Relaxed surfaces of Ca2Fe2N3 (C2/m)

Miller indices refer to the conventional cell with roughly a = 10.1 Å, b = 3.3 Å, c = 5.6 Å, beta = 106.8°. A slab's termination, or an adsorbate's site, needn't be the most stable one. Unless it was free, the lattice is the bulk crystal's, which may come from another functional.

A (001) slab (8 Ca, 8 Fe and 12 N atoms), relaxed in r2SCAN:
28
Lattice="5.4908 0 0 1.9599 6.427 0 0 0 23.5272" pbc="T T F"
Ca 5.246 1.829 7.589
Ca 6.226 5.043 7.589
N 2.925 0.834 7.901
N 3.905 4.048 7.901
Fe 2.681 2.711 8.54
Fe 3.661 5.925 8.54
N 5.471 0.009 9.114
N 6.451 3.223 9.114
Fe 3.771 0.514 9.754
Fe 4.751 3.728 9.754
N 3.548 2.398 10.407
N 4.528 5.612 10.407
Ca 1.143 1.405 10.774
Ca 2.123 4.618 10.774
Ca 3.823 2.232 12.753
Ca 4.803 5.446 12.753
N 1.418 1.239 13.121
N 2.397 4.452 13.121
Fe 1.195 3.123 13.773
Fe 2.175 6.336 13.773
N 4.006 0.414 14.413
N 4.986 3.628 14.413
Fe 2.285 0.926 14.987
Fe 3.265 4.139 14.987
N 2.041 2.802 15.626
N 3.021 6.016 15.626
Ca 5.21 1.808 15.938
Ca 6.19 5.021 15.938

A (100) slab (12 Ca, 12 Fe and 18 N atoms), relaxed in r2SCAN:
42
Lattice="5.4697 0 0 0.0416 6.7191 0 0 0 29.2271" pbc="T T F"
N 3.369 3.278 8.086
N 3.39 6.637 8.086
Fe 2.751 1.602 8.32
Fe 2.772 4.962 8.32
Ca 0.213 3.293 8.363
Ca 0.234 6.653 8.363
N 1.375 1.607 9.495
N 1.395 4.966 9.495
Ca 2.891 3.284 10.7
Ca 2.912 6.644 10.7
Fe 0.415 1.592 11.124
Fe 0.436 4.951 11.124
N 5.039 3.328 11.678
N 5.06 6.688 11.678
N 1.937 1.615 12.489
N 1.958 4.975 12.489
Fe 1.052 0.003 13.064
Fe 1.073 3.363 13.064
Ca 4.097 1.687 13.488
Ca 4.118 5.046 13.488
N 0 0 14.614
N 0.021 3.36 14.614
Ca 1.393 1.673 15.739
Ca 1.414 5.032 15.739
Fe 4.438 3.357 16.164
Fe 4.459 6.716 16.164
N 3.553 1.745 16.738
N 3.574 5.104 16.738
N 0.452 0.031 17.549
N 0.472 3.391 17.549
Fe 5.076 1.768 18.103
Fe 5.097 5.127 18.103
Ca 2.599 0.076 18.527
Ca 2.62 3.435 18.528
N 4.116 1.753 19.732
N 4.137 5.112 19.732
Ca 5.278 0.066 20.864
Fe 2.74 1.758 20.907
Ca 5.299 3.426 20.864
Fe 2.76 5.117 20.907
N 2.121 0.082 21.141
N 2.142 3.441 21.141

A (11-1) slab (16 Ca, 16 Fe and 24 N atoms, net moment 2 μB), relaxed in r2SCAN:
56
Lattice="5.4908 0 0 -0.5214 11.8758 0 0 0 25.1908" pbc="T T F"
Ca -0.218 9.775 7.284
Ca 2.872 3.778 7.41
Fe 1.77 0.289 7.893
Fe 4.294 6.254 7.958
N 0.026 0.034 8.217
N 4.993 4.507 8.237
N 1.976 10.487 8.186
N 2.505 5.923 8.287
N 2.827 1.66 8.519
N 4.939 7.911 8.522
Fe 3.32 11.651 8.927
Ca 2.357 8.208 9.017
Ca 5.373 2.317 9.065
Fe 0.92 5.427 9.081
Ca 3.634 5.145 10.396
Fe 5.144 7.758 10.389
Ca 0.595 11.057 10.36
Fe 2.72 1.753 10.46
N 0.591 5.952 10.97
N 3.145 11.861 10.952
N 1.002 1.494 11.179
N 3.454 7.46 11.181
N 3.896 2.993 11.348
N 0.858 8.949 11.339
Fe 4.777 1.244 11.872
Fe 1.734 7.201 11.852
Ca 0.832 3.79 11.967
Ca 3.291 9.708 12.031
Ca 2.108 0.74 13.224
Ca 4.618 6.698 13.16
Fe 3.654 3.285 13.318
Fe 0.685 9.204 13.339
N 4.535 1.537 13.843
N 1.56 7.457 13.851
N 1.937 3.035 14.011
N 4.455 8.945 14.009
N 4.764 4.545 14.238
N 1.827 10.454 14.221
Fe 0.22 2.777 14.731
Ca 1.823 5.348 14.831
Fe 2.765 8.648 14.802
Ca 4.276 11.261 14.795
Ca 3.058 2.213 16.125
Fe 1.498 10.979 16.11
Ca 0.061 8.198 16.174
Fe 4.589 4.755 16.264
N 0.113 2.87 16.672
N 2.97 8.495 16.668
N -0.086 10.482 16.904
N 3.437 0.023 16.954
N 2.914 4.496 16.974
N 0.443 5.919 17.005
Fe 3.615 10.152 17.233
Fe 1.17 4.241 17.298
Ca 0.068 0.752 17.781
Ca 2.637 6.631 17.907
